Relaxed structures: Al0.5Ga0.5As/In0.3125Al0.25Ga0.4375As0.25P0.75 on GaAs(001)

Each layer is strained to the substrate's lattice, and an alloy is one quasirandom cell.

A superlattice of the two layers (Al18As30Ga23In7P18), relaxed in r2SCAN:
96
Lattice="7.9917 0 0 0 7.9917 0 0 0 33.831" pbc="T T T"
Ga 4.014 3.996 0.647
Ga 4.014 0.002 0.655
Ga 7.98 3.998 0.695
Al 7.984 7.989 0.694
As 2.012 0.002 2.078
As 5.989 0.005 2.105
As 2.014 3.994 2.076
As 5.984 3.991 2.105
Al 2.009 1.999 3.497
Al 5.988 1.998 3.522
Al 2.009 5.993 3.492
Ga 5.987 5.993 3.513
As 0.008 1.998 4.921
As 3.992 1.995 4.931
As 0.009 5.995 4.918
As 3.991 5.997 4.929
Al 0.003 3.998 6.338
Ga 3.997 3.998 6.345
Al 0.002 7.99 6.344
Al 3.996 -0.001 6.351
As 2 0.001 7.761
As 5.994 0 7.76
As 1.999 3.995 7.759
As 5.995 3.995 7.759
Al 2.004 1.999 9.178
Ga 5.988 2 9.186
Ga 2.004 5.991 9.178
Ga 5.988 5.992 9.182
As 0.005 1.997 10.583
As 3.992 1.999 10.612
As 0.003 5.995 10.582
As 3.993 5.993 10.61
Al 0.004 -0.001 11.993
Ga 0.003 3.998 11.992
Ga 3.993 3.997 12.038
Ga 3.994 7.99 12.036
As 1.972 0 13.442
As 6.019 0 13.421
As 1.972 3.996 13.449
As 6.018 3.994 13.426
Al 6.028 1.993 14.84
Ga 6.03 5.995 14.839
Al 1.957 1.994 14.867
Al 1.958 5.998 14.866
As 4.008 1.999 16.168
As 4.005 5.994 16.178
As 7.972 1.997 16.337
As 7.975 5.993 16.346
In 4.048 0.005 17.81
Ga 7.938 0.004 17.785
In 4.042 3.992 17.81
Al 7.938 3.989 17.777
As 1.89 0.007 19.255
P 6.109 0.001 19.284
As 1.883 3.988 19.251
P 6.113 3.994 19.268
Ga 6.06 2.005 20.6
Ga 1.936 5.992 20.64
Al 6.062 5.984 20.592
Ga 1.941 1.999 20.668
P 4.014 2.007 21.849
P 4.001 5.984 21.803
P 7.978 2.006 22.043
P 0.003 5.984 22.022
Ga 7.971 7.985 23.337
Ga 0.006 4.001 23.378
In 3.973 4.015 23.391
In 4.016 7.972 23.354
P 6.108 4.087 24.764
P 6.114 7.9 24.762
As 1.879 0.008 24.858
P 1.868 3.989 24.855
Al 6.117 5.993 26.146
Ga 1.912 2.043 26.249
In 6.058 1.997 26.183
Al 1.878 5.949 26.212
As 4.018 5.984 27.392
P 3.907 2.01 27.499
P 7.969 5.986 27.668
P 0.065 2.007 27.751
In 4.022 0.012 29.015
In 4.031 3.987 29.038
Ga 7.972 7.982 29.04
Al 7.955 4.009 29.05
P 6.088 0.003 30.485
As 1.907 4.011 30.522
P 6.091 3.993 30.507
As 1.915 7.978 30.523
Ga 6.037 1.994 31.824
Al 6.025 5.997 31.817
Ga 1.972 2.001 31.904
Ga 1.977 5.992 31.93
P 4.021 1.995 33.147
P 7.979 1.998 33.225
P 4.025 5.999 33.154
P 7.967 5.995 33.221
